Relaxed structures from a DFT study of gaseous As(OMe)3; name: trimethoxyarsine

They can include metastable forms and fragments. An ion may have rearranged or come apart. Learned potentials proposed many of the starting structures.

The neutral form of As(OMe)3 (1 As, 3 C, 9 H and 3 O atoms, singlet), relaxed in ωB97X-D3(BJ):
16
pbc="F F F"
As 0.309 -0.316 1.081
C -2.32 -0.882 0.694
O -1.384 0.166 0.913
H -3.327 -0.466 0.844
H -2.181 -1.716 1.407
H -2.241 -1.277 -0.332
C 1.739 -1.314 -1.011
O 0.465 -0.82 -0.626
H 2.178 -1.978 -0.243
H 2.448 -0.488 -1.201
H 1.616 -1.893 -1.938
C 0.512 2.233 0.038
O 0.988 1.301 1.009
H 0.346 1.746 -0.936
H 1.282 3.012 -0.071
H -0.43 2.693 0.371

The cation of As(OMe)3 (1 As, 3 C, 9 H and 3 O atoms, charge +1, doublet), relaxed in ωB97X-D3(BJ):
16
pbc="F F F"
As -0.052 -0.286 0.535
C -2.691 0.072 -0.249
O -1.395 -0.551 -0.49
H -3.277 -0.139 -1.152
H -2.573 1.155 -0.112
H -3.173 -0.391 0.624
C 1.397 -2.077 -1.015
O 1.322 -0.778 -0.359
H 0.507 -2.242 -1.638
H 1.512 -2.87 -0.263
H 2.298 -2.025 -1.64
C 1.302 2.049 1.182
O 0.082 1.412 0.7
H 1.425 1.858 2.257
H 1.145 3.121 1.01
H 2.169 1.692 0.61

The anion of As(OMe)3 (1 As, 3 C, 9 H and 3 O atoms, charge -1, doublet), relaxed in ωB97X-D3(BJ):
16
pbc="F F F"
As 0.765 0.285 -0.416
C -1.827 -0.651 0.249
O -1.039 0.41 -0.221
H -2.828 -0.239 0.487
H -1.408 -1.113 1.161
H -1.936 -1.457 -0.496
C 1.712 -2.366 -0.71
O 0.493 -1.749 -0.521
H 1.971 -3.066 0.119
H 2.563 -1.639 -0.775
H 1.748 -2.961 -1.652
C -0.065 2.92 0.572
O 0.781 2.221 -0.282
H -1.091 3.034 0.164
H 0.338 3.94 0.756
H -0.176 2.428 1.564
